Relaxed structures: Ta2PtAl3

One point defect at a time was put into Ta2PtAl3: Pt-on-Ta antisite; N interstitial. The perfect cell has 24 atoms. Its lattice was held, and the atoms relaxed.

Ta2PtAl3 (R-3m), relaxed in vdW-DF3-opt1 (Quantum ESPRESSO):
{"group": "R-3m", "cell": {"a": 5.138, "c": 12.095}, "sites": [["Al", "9d", 0, 0.5, 0.5], ["Pt", "3a", 0, 0, 0], ["Ta", "6c", 0, 0, 0.3798]]}

Ta2PtAl3 (R-3m), relaxed in r2SCAN+D3(BJ)-ATM (our DFT code):
{"group": "R-3m", "cell": {"a": 5.132, "c": 12.082}, "sites": [["Al", "9d", 0, 0.5, 0.5], ["Pt", "3a", 0, 0, 0], ["Ta", "6c", 0, 0, 0.3793]]}

A neutral Pt-on-Ta antisite in Ta2PtAl3 (R-3m), 24-atom cell, relaxed in r2SCAN (our DFT code):
{"group": "R3m", "cell": {"a": 10.296, "c": 12.11}, "sites": [["Al", "9b", 0.083, 0.166, 0.1657], ["Al", "9b", 0.169, 0.0845, 0.8363], ["Al", "18c", 0.0813, 0.414, 0.1667], ["Pt", "3a", 0, 0, 0.6301], ["Pt", "3a", 0, 0, 0.9995], ["Pt", "9b", 0.1671, 0.3342, 0.3339], ["Ta", "3a", 0, 0, 0.3736], ["Ta", "9b", 0.0039, 0.5019, 0.3786], ["Ta", "9b", 0.168, 0.336, 0.9511]]}

A neutral Pt-on-Ta antisite in Ta2PtAl3 (R-3m), 24-atom cell, relaxed in PBEsol (our DFT code):
{"group": "R3m", "cell": {"a": 10.26, "c": 12.085}, "sites": [["Al", "9b", 0.083, 0.166, 0.1658], ["Al", "9b", 0.169, 0.0845, 0.8363], ["Al", "18c", 0.0817, 0.4144, 0.1662], ["Pt", "3a", 0, 0, 0.6354], ["Pt", "3a", 0, 0, 0.9995], ["Pt", "9b", 0.1673, 0.3346, 0.3334], ["Ta", "3a", 0, 0, 0.3732], ["Ta", "9b", 0.0041, 0.502, 0.3786], ["Ta", "9b", 0.1679, 0.3359, 0.9508]]}

A neutral Pt-on-Ta antisite in Ta2PtAl3 (R-3m), 24-atom cell, relaxed in vdW-DF3-opt1 (Quantum ESPRESSO):
{"group": "R3m", "cell": {"a": 10.275, "c": 12.095}, "sites": [["Al", "9b", 0.083, 0.166, 0.1657], ["Al", "9b", 0.1692, 0.0846, 0.8365], ["Al", "18c", 0.0817, 0.4144, 0.1659], ["Pt", "3a", 0, 0, 0.6384], ["Pt", "3a", 0, 0, 0.9995], ["Pt", "9b", 0.1674, 0.3347, 0.3331], ["Ta", "3a", 0, 0, 0.3733], ["Ta", "9b", 0.004, 0.502, 0.3787], ["Ta", "9b", 0.168, 0.336, 0.9505]]}

A neutral Pt-on-Ta antisite in Ta2PtAl3 (R-3m), 24-atom cell, relaxed in r2SCAN+D3(BJ)-ATM (our DFT code):
{"group": "R3m", "cell": {"a": 10.265, "c": 12.082}, "sites": [["Al", "9b", 0.083, 0.166, 0.1659], ["Al", "9b", 0.169, 0.0845, 0.8365], ["Al", "18c", 0.0812, 0.414, 0.1669], ["Pt", "3a", 0, 0, 0.6263], ["Pt", "3a", 0, 0, 0.9997], ["Pt", "9b", 0.1672, 0.3344, 0.3342], ["Ta", "3a", 0, 0, 0.3737], ["Ta", "9b", 0.004, 0.502, 0.3786], ["Ta", "9b", 0.168, 0.336, 0.9512]]}

A neutral N interstitial in Ta2PtAl3 (R-3m), 24-atom cell, relaxed in r2SCAN (our DFT code):
25
Lattice="5.1478 -2.9721 4.0367 0 -5.9441 -4.0367 5.1478 2.9721 -4.0367" pbc="T T T"
Al 5.109 -4.435 -6.069
Al 6.397 -2.205 -6.069
Ta 2.559 -4.454 -4.582
Ta 7.701 -4.445 -4.647
Ta 5.138 0.012 -4.582
Pt 5.171 -5.933 -4.029
Pt 10.283 -5.936 -4.041
Pt 2.592 -1.495 -3.992
Pt 7.725 -1.51 -4.029
Ta 5.018 -2.896 -3.676
Al 3.785 -5.272 -2.05
Al 8.968 -5.177 -2.099
N 5.979 -3.451 -2.125
Al 6.459 -0.64 -2.05
Al 5.123 -7.419 -1.987
Al 6.456 -5.306 -1.953
Al 2.54 -2.967 -1.98
Al 7.824 -2.936 -1.953
Al 3.841 -0.714 -1.98
Al 8.988 -0.725 -1.987
Ta 5.128 -2.96 -0.433
Ta 5.14 -5.915 0.566
Ta 2.539 -1.464 0.579
Ta 7.694 -1.492 0.566
Al 6.425 -3.708 2.032

A neutral N interstitial in Ta2PtAl3 (R-3m), 24-atom cell, relaxed in PBEsol (our DFT code):
25
Lattice="5.1302 -2.9619 4.0282 0 -5.9239 -4.0282 5.1302 2.9619 -4.0282" pbc="T T T"
Al 5.094 -4.423 -6.056
Al 6.378 -2.198 -6.056
Ta 2.553 -4.438 -4.575
Ta 7.673 -4.429 -4.639
Ta 5.121 0.01 -4.575
Pt 5.154 -5.915 -4.021
Pt 10.251 -5.917 -4.032
Pt 2.581 -1.489 -3.986
Pt 7.701 -1.504 -4.021
Ta 5.001 -2.886 -3.676
Al 8.939 -5.16 -2.097
N 5.943 -3.43 -2.11
Al 5.105 -7.392 -1.98
Al 6.44 -5.291 -1.954
Al 3.781 -5.243 -2.048
Al 2.531 -2.955 -1.976
Al 7.803 -2.929 -1.954
Al 3.825 -0.712 -1.976
Al 6.432 -0.651 -2.048
Al 8.955 -0.723 -1.98
Ta 5.105 -2.946 -0.418
Ta 5.126 -5.896 0.566
Ta 2.529 -1.459 0.58
Ta 7.671 -1.489 0.566
Al 6.402 -3.695 2.027

A neutral N interstitial in Ta2PtAl3 (R-3m), 24-atom cell, relaxed in vdW-DF3-opt1 (Quantum ESPRESSO):
25
Lattice="5.1376 -2.9662 4.0318 0 -5.9324 -4.0318 5.1376 2.9662 -4.0318" pbc="T T T"
Al 5.096 -4.427 -6.06
Al 6.383 -2.198 -6.06
Ta 2.557 -4.445 -4.58
Ta 7.682 -4.434 -4.643
Ta 5.13 0.01 -4.58
Pt 5.164 -5.923 -4.025
Pt 10.267 -5.926 -4.036
Pt 2.586 -1.491 -3.987
Pt 7.713 -1.509 -4.025
Ta 5.003 -2.887 -3.684
Al 3.781 -5.254 -2.053
Al 8.948 -5.165 -2.103
N 5.966 -3.443 -2.12
Al 6.442 -0.645 -2.053
Al 5.108 -7.404 -1.982
Al 2.537 -2.96 -1.975
Al 3.833 -0.716 -1.975
Al 8.967 -0.72 -1.982
Al 6.446 -5.306 -1.949
Al 7.819 -2.928 -1.949
Ta 5.115 -2.952 -0.42
Ta 5.133 -5.903 0.568
Ta 2.532 -1.46 0.583
Ta 7.68 -1.492 0.568
Al 6.411 -3.7 2.029

A neutral N interstitial in Ta2PtAl3 (R-3m), 24-atom cell, relaxed in r2SCAN+D3(BJ)-ATM (our DFT code):
25
Lattice="5.1324 -2.9632 4.0272 0 -5.9264 -4.0272 5.1324 2.9632 -4.0272" pbc="T T T"
Al 5.094 -4.423 -6.054
Al 6.379 -2.198 -6.054
Ta 2.551 -4.442 -4.57
Ta 7.677 -4.431 -4.633
Ta 5.123 0.014 -4.57
Pt 5.155 -5.915 -4.019
Pt 10.252 -5.918 -4.032
Pt 2.582 -1.49 -3.983
Pt 7.701 -1.505 -4.019
Ta 5.001 -2.886 -3.668
Al 8.942 -5.161 -2.093
N 5.965 -3.443 -2.123
Al 5.107 -7.397 -1.983
Al 3.776 -5.253 -2.045
Al 2.533 -2.958 -1.976
Al 3.829 -0.713 -1.976
Al 8.96 -0.722 -1.983
Al 6.438 -0.642 -2.045
Al 6.438 -5.293 -1.948
Al 7.804 -2.927 -1.948
Ta 5.111 -2.95 -0.433
Ta 5.125 -5.897 0.564
Ta 2.532 -1.461 0.578
Ta 7.671 -1.488 0.564
Al 6.405 -3.697 2.028
